Relaxed structures from a DFT study of self-trapped holes (a peroxide at charge +2) in amorphous In-Ga-Zn oxide (In:Ga:Zn = 3:1:2)

They can include metastable forms and reference structures, such as a clean host or a free molecule. Learned potentials proposed many of the starting structures, and made any amorphous part.

A periodic cell (Ga12In36O96Zn24, charge +2), relaxed in r2SCAN:
168
Lattice="12.8724 0 0 0 12.8724 0 0 0 12.8724" pbc="T T T"
O 8.319 9.318 0.044
O 0.589 2.999 0.071
O 4.673 2.159 0.349
O 8.836 5.071 0.278
In 2.508 11.937 0.334
Zn 8.117 11.262 0.382
In 1.708 7.538 0.483
In 11.58 11.787 0.476
Zn 2.292 2.036 0.628
O 3.918 10.529 0.587
Ga 11.825 2.367 0.878
In 5.849 0.626 1.057
O 11.852 5.038 1.084
Ga 7.125 5.271 1.169
Zn 8.443 2.429 1.295
O 7.394 7.076 1.331
Ga 0.791 4.495 1.424
Ga 11.878 8.568 1.414
O 12.089 0.605 1.518
Ga 4.975 7.425 1.483
O 10.343 7.551 1.601
In 4.653 3.872 1.661
O 2.57 3.669 1.755
Zn 10.104 4.951 1.812
O 3.182 7.287 1.834
O 2.294 0.498 1.963
O 10.217 2.862 1.997
O 6.999 3.65 1.985
In 7.562 9.043 2.042
O 11.531 10.277 2.05
O 7.168 11.066 2.012
O 7.437 1.128 2.344
O 5.393 5.764 2.327
O 0.67 8.359 2.265
Zn 4.694 10.576 2.302
O 12.834 2.867 2.612
O 5.57 8.773 2.624
O 5.045 12.5 2.728
O 1.079 5.354 3.173
In 0.481 0.703 3.279
O 9.041 5.459 3.331
O 4.71 2.655 3.451
In 2.313 8.061 3.548
In 3.631 0.861 3.635
Ga 11.218 2.889 3.552
In 7.147 12.378 3.633
Zn 2.048 3.617 3.704
In 9.773 7.348 3.696
O 3.429 9.913 3.714
In 6.78 2.679 3.834
O 8.723 9.089 3.762
In 12.41 9.937 4.068
O 0.83 11.652 4.054
Zn 5.797 6.079 4.188
O 11.659 7.787 4.387
O 1.928 1.791 4.546
O 11.558 1.388 4.618
O 8.941 11.879 4.622
In 12.695 5.93 4.656
O 8.731 2.685 4.804
O 11.242 4.241 4.843
O 3.884 7.168 4.757
In 5.126 9.008 4.763
O 6.452 10.72 4.894
O 6.563 4.48 5.074
O 6.57 7.549 5.134
O 1.177 8.943 5.15
Ga 8.261 10.249 5.087
O 6.651 0.905 5.218
O 3.079 4.263 5.233
Zn 10.603 12.628 5.176
In 8.827 4.737 5.313
In 2.387 10.863 5.31
O 3.617 12.688 5.525
O 9.358 6.749 5.819
O 11.549 11.031 5.782
O 2.06 5.173 5.862
Zn 4.989 3.926 6.058
Ga 8.095 1.55 6.169
Zn 5.291 11.792 6.173
Ga 3.35 6.442 6.339
In 10.963 2.652 6.393
O 4.204 10.084 6.373
O 9.765 0.905 6.671
In 2.678 1.444 6.676
O 12.846 6.445 6.702
In 7.716 7.548 6.833
O 8.496 9.658 6.824
Zn 10.95 7.031 6.879
O 4.54 2.452 7.152
O 9.434 3.963 7.241
Zn 10.33 10.277 7.165
O 0.524 0.836 7.285
O 4.551 5.443 7.321
In 0.735 8.518 7.255
O 1.531 10.635 7.281
O 2.703 7.645 7.551
O 11.486 8.802 7.626
O 12.316 3.646 7.652
Zn 0.983 4.963 7.654
O 7.444 2.17 7.804
Zn 4.373 8.892 7.837
In 12.736 11.799 7.77
O 6.22 12.034 7.846
O 2.06 3.089 7.92
O 7.452 5.807 8.122
O 6.251 8.413 8.096
In 5.641 1.147 8.341
Ga 0.476 2.268 8.427
O 10.785 11.729 8.442
Ga 7.66 3.91 8.543
O 3.369 0.378 8.551
Zn 9.634 0.621 8.581
In 7.224 10.384 8.634
Zn 5.73 6.464 8.688
O 10.311 6.482 8.664
In 3.79 4.168 8.934
In 10.778 4.386 9.012
In 2.853 11.269 9.017
O 10.717 2.13 9.185
O 1.903 5.304 9.379
O 5.96 3.811 9.499
O 0.513 8.193 9.467
O 3.522 9.314 9.477
In 11.043 8.221 9.677
O 8.887 9.619 9.703
O 0.875 11.417 9.732
Zn 8.671 6.305 9.816
In 2.493 7.323 9.774
O 8.532 12.644 9.883
O 8.852 4.284 9.985
O 4.398 6.33 10.028
O 0.452 2.046 10.236
O 5.411 1.118 10.414
Zn 3.359 1.166 10.462
O 6.136 10.246 10.522
In 10.11 11.333 10.487
O 12.187 4.646 10.565
Ga 11.503 1.773 10.791
O 3.344 3.18 10.752
Zn 5.573 12.093 10.95
O 11.385 9.807 10.961
O 3.661 11.596 10.994
In 1.308 3.954 11.076
O 7.484 7.098 11.074
Zn 7.534 9.063 11.138
In 0.569 9.675 11.095
Zn 0.733 12.836 11.052
O 11.687 12.865 11.219
O 10.327 6.925 11.261
Zn 8.202 0.637 11.529
In 5.683 3.015 11.466
Zn 5.655 6.417 11.522
O 2.325 8.519 11.633
In 4.256 9.566 11.556
Zn 9.116 3.679 11.798
O 2.228 0.76 12.002
In 11.998 6.008 12.123
O 10.699 2.547 12.231
O 7.723 2.331 12.272
O 6.751 12.459 12.435
O 9.651 12.029 12.521
O 5.101 7.933 12.598
O 12.619 8.032 12.642
O 0.647 11.161 12.642
O 5.777 4.816 12.682
O 1.283 5.572 12.662
In 8.982 7.27 12.789

A periodic cell (Ga12In36O96Zn24, charge +2), relaxed in HSE06:
168
Lattice="12.8724 0 0 0 12.8724 0 0 0 12.8724" pbc="T T T"
O 8.267 9.307 0.04
O 0.564 2.986 0.08
O 4.698 2.159 0.348
O 8.822 5.088 0.275
In 2.51 11.944 0.324
Zn 8.148 11.298 0.357
In 1.716 7.488 0.471
Zn 2.262 2.024 0.643
O 3.92 10.553 0.577
In 11.639 11.704 0.59
Ga 11.81 2.321 0.886
In 5.863 0.634 1.069
O 11.848 5.069 1.116
Ga 7.109 5.276 1.158
Zn 8.43 2.437 1.275
O 7.36 7.083 1.323
Ga 0.766 4.465 1.443
Ga 4.996 7.427 1.478
Ga 11.906 8.495 1.47
O 12.096 0.57 1.551
O 10.32 7.558 1.601
In 4.648 3.863 1.664
O 2.572 3.655 1.751
Zn 10.083 4.942 1.81
O 3.204 7.326 1.816
O 2.295 0.477 1.966
O 10.213 2.852 1.996
O 7.001 3.662 1.986
In 7.55 9.07 2.021
O 7.206 11.095 1.998
O 11.62 10.203 2.145
O 7.444 1.138 2.335
O 5.376 5.756 2.327
O 0.691 8.187 2.253
Zn 4.682 10.589 2.297
O 12.819 2.834 2.597
O 5.572 8.791 2.615
O 5.06 12.507 2.72
O 1.063 5.289 3.191
In 0.493 0.702 3.301
O 9.049 5.471 3.346
O 4.727 2.624 3.415
Ga 11.218 2.882 3.547
In 2.331 8.092 3.527
In 3.641 0.85 3.63
In 7.185 12.385 3.622
Zn 2.068 3.607 3.713
In 9.758 7.356 3.692
O 3.426 9.925 3.715
In 6.782 2.682 3.829
O 8.675 9.063 3.756
O 0.821 11.664 4.094
Zn 5.799 6.068 4.184
In 12.387 9.962 4.152
O 11.645 7.778 4.367
O 1.947 1.777 4.54
O 11.559 1.401 4.635
In 12.68 5.938 4.622
O 8.969 11.85 4.588
In 5.131 9.015 4.746
O 8.725 2.716 4.803
O 11.256 4.243 4.82
O 3.865 7.192 4.756
O 6.46 10.726 4.875
O 6.551 4.471 5.078
O 1.17 8.957 5.135
Ga 8.263 10.246 5.077
O 6.705 0.909 5.192
O 6.533 7.542 5.155
Zn 10.588 12.642 5.208
O 3.08 4.266 5.252
In 8.815 4.752 5.314
In 2.388 10.864 5.316
O 3.61 12.669 5.509
O 9.339 6.757 5.824
O 11.538 11.043 5.827
O 2.1 5.164 5.862
Zn 4.978 3.913 6.089
Ga 8.095 1.605 6.182
Zn 5.297 11.786 6.153
Ga 3.36 6.451 6.332
O 4.21 10.077 6.35
In 10.967 2.687 6.374
O 9.759 0.945 6.674
In 2.697 1.421 6.676
O 12.855 6.439 6.662
In 7.704 7.567 6.822
O 8.496 9.657 6.811
Zn 10.951 7.013 6.866
O 4.581 2.328 7.023
O 9.47 3.981 7.216
In 0.742 8.51 7.233
Zn 10.327 10.261 7.228
O 0.59 0.816 7.326
O 4.54 5.439 7.334
O 1.531 10.627 7.287
O 2.702 7.643 7.545
Zn 0.992 4.958 7.63
O 11.504 8.777 7.612
O 12.341 3.622 7.651
O 7.411 2.228 7.798
Zn 4.356 8.915 7.833
In 12.751 11.796 7.793
O 6.215 12.04 7.836
O 2.123 3.088 7.932
O 7.457 5.824 8.122
O 6.24 8.423 8.084
In 5.632 1.143 8.329
Ga 0.53 2.275 8.428
O 10.811 11.735 8.462
O 3.387 0.369 8.581
Zn 9.71 0.612 8.579
Ga 7.622 3.941 8.567
In 7.194 10.398 8.636
Zn 5.732 6.491 8.675
O 10.351 6.459 8.669
In 3.763 4.261 9.002
In 10.782 4.365 9.007
In 2.841 11.276 9.039
O 10.709 2.163 9.204
O 1.877 5.319 9.393
O 0.537 8.181 9.449
O 5.915 3.836 9.506
O 3.506 9.325 9.478
In 11.161 8.137 9.663
O 8.831 9.707 9.707
O 0.884 11.408 9.748
Zn 8.701 6.314 9.824
In 2.491 7.336 9.763
O 8.576 12.674 9.884
O 8.847 4.293 9.971
O 4.387 6.337 10.016
O 0.453 2.081 10.234
O 5.472 1.124 10.409
Zn 3.362 1.189 10.462
O 6.09 10.245 10.52
In 10.127 11.335 10.53
O 12.166 4.67 10.58
Ga 11.501 1.787 10.796
O 3.335 3.198 10.771
O 11.42 9.776 10.838
O 3.635 11.588 11.012
Zn 5.529 12.075 10.984
In 1.27 3.961 11.093
O 7.484 7.109 11.057
Zn 7.522 9.082 11.122
In 0.569 9.666 11.107
Zn 0.706 12.829 11.072
O 11.677 0.018 11.194
Zn 7.916 0.781 11.299
O 10.323 6.931 11.272
In 5.631 3.058 11.474
Zn 5.658 6.438 11.519
O 2.311 8.502 11.63
In 4.234 9.56 11.564
Zn 9.122 3.697 11.79
O 2.223 0.757 11.998
O 7.675 2.399 12.238
O 10.699 2.556 12.24
In 11.974 6.004 12.155
O 6.764 12.488 12.429
O 5.085 7.94 12.59
O 9.809 11.785 12.587
O 5.75 4.834 12.686
O 1.265 5.543 12.671
O 12.614 8.024 12.654
O 0.655 11.147 12.654
In 8.963 7.288 12.787

A periodic cell (Ga12In36O96Zn24, charge +1, net moment 1 μB), relaxed in r2SCAN:
168
Lattice="12.8724 0 0 0 12.8724 0 0 0 12.8724" pbc="T T T"
O 8.329 9.358 0.044
O 0.633 3.015 0.111
O 8.866 5.098 0.246
O 4.663 2.214 0.333
Zn 8.115 11.301 0.411
In 2.464 11.953 0.42
In 1.717 7.565 0.465
In 11.572 11.861 0.485
O 3.904 10.561 0.569
Zn 2.33 2.075 0.666
Ga 11.848 2.426 0.915
In 5.833 0.7 1.089
O 11.884 5.023 1.097
Ga 7.132 5.302 1.112
Zn 8.466 2.435 1.233
O 7.46 7.097 1.313
Ga 4.962 7.452 1.449
Ga 11.893 8.641 1.39
O 12.131 0.655 1.533
Ga 0.831 4.502 1.529
O 10.376 7.607 1.581
In 4.637 3.926 1.666
Zn 10.121 4.947 1.783
O 3.181 7.296 1.815
O 2.58 3.681 1.86
O 7.054 3.683 1.942
O 2.301 0.54 2.018
O 10.203 2.866 2.002
In 7.572 9.042 2.049
O 11.508 10.337 2.05
O 7.218 11.066 2.05
O 5.443 5.797 2.234
O 0.693 8.491 2.215
O 7.492 1.123 2.311
Zn 4.661 10.583 2.301
O 5.563 8.796 2.584
O 12.783 2.932 2.652
O 5.042 12.502 2.729
O 1.118 5.515 3.176
In 0.515 0.84 3.328
O 4.896 2.529 3.288
O 9.156 5.458 3.34
In 2.228 7.996 3.537
Ga 11.139 2.901 3.596
In 7.135 12.394 3.641
In 3.648 0.899 3.668
In 9.844 7.361 3.673
O 3.39 9.877 3.68
In 6.947 2.72 3.79
O 8.687 9.041 3.801
Zn 2.243 3.961 4.033
In 12.409 9.989 4.06
O 0.822 11.743 4.079
Zn 5.617 5.891 4.203
O 4.145 4.398 4.445
O 11.713 7.801 4.377
O 11.601 1.39 4.628
O 2.055 1.981 4.613
O 8.931 11.884 4.649
In 5.067 8.939 4.718
O 8.932 2.662 4.759
In 12.759 5.914 4.791
O 3.741 7.145 4.766
O 11.289 4.242 4.911
O 6.419 10.693 4.878
O 6.79 4.424 5.122
O 6.431 7.419 5.087
O 1.144 8.98 5.148
Ga 8.236 10.253 5.083
O 6.742 0.982 5.173
Zn 10.614 12.639 5.168
In 8.941 4.745 5.322
In 2.367 10.847 5.28
O 3.61 12.659 5.511
O 1.77 5.101 5.788
O 9.338 6.792 5.802
O 11.535 11.044 5.794
Ga 8.185 1.581 6.139
Zn 5.179 3.855 6.083
Ga 3.147 6.238 6.247
Zn 5.251 11.709 6.183
O 4.162 10.033 6.339
In 11.046 2.64 6.438
O 9.824 0.911 6.693
In 2.701 1.411 6.698
In 7.633 7.516 6.737
O 12.704 6.536 6.825
O 8.457 9.646 6.818
Zn 10.861 7.131 6.911
O 4.594 2.37 7.066
O 4.455 5.349 7.247
Zn 10.278 10.326 7.181
O 0.5 0.864 7.3
O 9.477 3.958 7.259
In 0.696 8.526 7.258
O 1.517 10.645 7.277
O 2.644 7.537 7.503
Zn 0.951 5.021 7.628
O 12.35 3.658 7.718
O 11.444 8.882 7.678
O 7.492 2.158 7.781
Zn 4.277 8.772 7.752
In 12.722 11.812 7.777
O 6.208 12.005 7.824
O 2.127 3.058 7.937
O 6.191 8.377 8.029
O 7.409 5.788 8.069
In 5.68 1.133 8.325
O 3.368 0.365 8.549
Ga 0.535 2.289 8.462
Ga 7.675 3.905 8.514
O 10.774 11.765 8.459
Zn 9.623 0.666 8.606
Zn 5.66 6.413 8.581
In 7.172 10.316 8.603
O 10.251 6.517 8.687
In 3.759 4.169 8.942
In 10.781 4.428 9.03
In 2.85 11.249 8.991
O 10.7 2.165 9.23
O 5.948 3.781 9.441
O 1.865 5.292 9.386
O 3.512 9.284 9.423
O 0.494 8.219 9.477
In 2.461 7.317 9.748
In 11.013 8.252 9.701
O 8.869 9.644 9.7
O 0.877 11.436 9.738
Zn 8.607 6.331 9.767
O 8.518 12.677 9.894
O 8.83 4.316 9.971
O 4.383 6.31 9.979
O 0.471 2.051 10.267
O 5.426 1.119 10.397
Zn 3.377 1.137 10.479
O 6.127 10.248 10.511
In 10.089 11.362 10.492
O 12.176 4.644 10.601
Ga 11.514 1.798 10.817
O 3.349 3.174 10.762
O 3.675 11.6 10.94
O 11.363 9.844 10.989
Zn 5.585 12.099 10.96
In 1.311 3.969 11.119
O 7.49 7.134 11.062
In 0.553 9.698 11.098
Zn 0.754 12.851 11.07
O 11.701 0.014 11.241
Zn 7.536 9.099 11.156
O 10.368 6.943 11.277
In 5.68 3.034 11.437
Zn 8.189 0.645 11.549
Zn 5.656 6.445 11.466
In 4.236 9.586 11.526
O 2.325 8.538 11.607
Zn 9.135 3.704 11.774
O 2.256 0.753 12.045
O 7.725 2.361 12.235
In 12.021 6.017 12.156
O 10.715 2.576 12.258
O 9.632 12.087 12.527
O 6.721 12.489 12.473
O 5.806 4.84 12.616
O 5.097 7.952 12.561
O 12.633 8.064 12.628
O 1.301 5.588 12.682
O 0.634 11.179 12.658
In 9.015 7.306 12.774

A periodic cell (Ga12In36O96Zn24, charge +1, net moment 1 μB), relaxed in HSE06:
168
Lattice="12.8724 0 0 0 12.8724 0 0 0 12.8724" pbc="T T T"
O 0.609 3.006 0.107
O 8.299 9.34 0.05
O 8.865 5.1 0.244
O 4.71 2.213 0.326
Zn 8.113 11.289 0.408
In 2.464 11.952 0.415
In 1.715 7.536 0.456
In 11.582 11.84 0.513
O 3.89 10.563 0.574
Zn 2.299 2.061 0.669
Ga 11.839 2.398 0.921
In 5.855 0.707 1.096
O 11.881 5.031 1.109
Ga 7.125 5.294 1.097
Zn 8.469 2.447 1.247
O 7.452 7.085 1.311
Ga 4.953 7.442 1.447
Ga 11.908 8.611 1.413
O 12.126 0.633 1.549
Ga 0.822 4.481 1.521
O 10.367 7.615 1.582
In 4.637 3.906 1.661
O 2.589 3.669 1.82
Zn 10.11 4.944 1.785
O 3.176 7.308 1.811
O 2.304 0.522 2.022
O 10.218 2.867 2.012
O 7.069 3.693 1.959
In 7.556 9.031 2.046
O 11.557 10.312 2.08
O 7.213 11.055 2.054
O 5.427 5.781 2.223
O 0.709 8.409 2.196
O 7.501 1.124 2.312
Zn 4.685 10.598 2.292
O 12.796 2.894 2.641
O 5.556 8.785 2.58
O 5.059 12.523 2.722
O 1.095 5.436 3.179
In 0.522 0.827 3.335
O 4.893 2.542 3.293
O 9.18 5.476 3.359
In 2.258 8.069 3.52
Ga 11.171 2.905 3.593
In 7.162 12.394 3.633
In 3.66 0.907 3.661
In 9.851 7.372 3.675
O 3.403 9.909 3.682
In 6.935 2.714 3.793
O 8.655 9.013 3.797
Zn 2.213 3.936 4.031
In 12.39 10.014 4.097
O 0.814 11.748 4.099
Zn 5.646 5.888 4.186
O 11.717 7.803 4.355
O 4.12 4.415 4.456
O 11.601 1.403 4.642
O 2.059 1.962 4.606
O 8.952 11.853 4.611
In 5.067 8.948 4.712
O 8.915 2.693 4.768
In 12.769 5.926 4.772
O 3.716 7.178 4.769
O 11.312 4.248 4.893
O 6.425 10.697 4.867
O 6.775 4.422 5.119
O 6.404 7.423 5.107
O 1.139 9.009 5.133
Ga 8.236 10.245 5.072
O 6.785 0.976 5.156
Zn 10.597 12.651 5.19
In 8.925 4.758 5.318
In 2.367 10.86 5.285
O 3.602 12.655 5.492
O 1.771 5.115 5.79
O 9.324 6.796 5.812
O 11.524 11.047 5.809
Zn 5.163 3.851 6.104
Ga 8.179 1.63 6.155
Ga 3.14 6.253 6.241
Zn 5.254 11.713 6.167
O 4.165 10.037 6.32
In 11.037 2.676 6.415
O 9.815 0.946 6.694
In 2.717 1.397 6.699
In 7.625 7.534 6.729
O 12.707 6.55 6.795
O 8.453 9.646 6.806
Zn 10.856 7.113 6.918
O 4.628 2.275 6.966
O 9.502 3.974 7.24
In 0.695 8.53 7.238
Zn 10.279 10.31 7.216
O 0.558 0.844 7.328
O 4.433 5.345 7.255
O 1.515 10.64 7.283
O 2.634 7.545 7.502
Zn 0.941 5.029 7.615
O 12.362 3.635 7.715
Zn 4.255 8.8 7.748
O 11.454 8.863 7.681
O 7.455 2.21 7.774
In 12.74 11.812 7.789
O 6.199 12.01 7.824
O 2.175 3.055 7.947
O 6.179 8.387 8.013
O 7.411 5.804 8.073
In 5.668 1.133 8.32
Ga 0.575 2.293 8.455
Ga 7.641 3.93 8.537
O 10.802 11.767 8.463
O 3.37 0.356 8.563
Zn 9.68 0.662 8.605
Zn 5.653 6.432 8.558
In 7.138 10.322 8.604
O 10.293 6.493 8.706
In 3.731 4.242 9.001
In 10.781 4.399 9.031
In 2.842 11.258 9.019
O 10.7 2.184 9.255
O 1.841 5.316 9.392
O 3.497 9.295 9.426
O 5.915 3.801 9.457
O 0.504 8.222 9.473
In 2.457 7.334 9.74
In 11.121 8.184 9.701
O 8.817 9.707 9.692
Zn 8.635 6.335 9.777
O 0.881 11.425 9.751
O 8.573 12.707 9.908
O 8.826 4.317 9.963
O 4.374 6.321 9.966
O 0.472 2.063 10.258
O 5.426 1.13 10.387
Zn 3.37 1.177 10.476
O 6.096 10.245 10.517
In 10.092 11.344 10.494
O 12.162 4.657 10.609
Ga 11.524 1.796 10.825
O 3.316 3.199 10.777
O 11.377 9.822 10.922
O 3.665 11.585 10.961
Zn 5.565 12.102 10.978
In 1.282 3.974 11.124
O 7.497 7.138 11.058
Zn 7.531 9.106 11.144
In 0.552 9.699 11.113
Zn 0.745 12.843 11.082
O 11.701 0.019 11.252
O 10.371 6.951 11.292
In 5.697 3.032 11.441
Zn 8.175 0.655 11.538
Zn 5.66 6.449 11.463
In 4.223 9.583 11.536
O 2.312 8.529 11.607
Zn 9.143 3.705 11.77
O 2.258 0.744 12.046
O 7.733 2.37 12.237
In 12.005 6.01 12.177
O 10.717 2.567 12.264
O 9.672 12.01 12.543
O 6.729 12.497 12.476
O 5.812 4.835 12.606
O 5.074 7.943 12.559
O 12.628 8.056 12.63
O 1.283 5.575 12.682
O 0.632 11.176 12.666
In 9.007 7.31 12.777
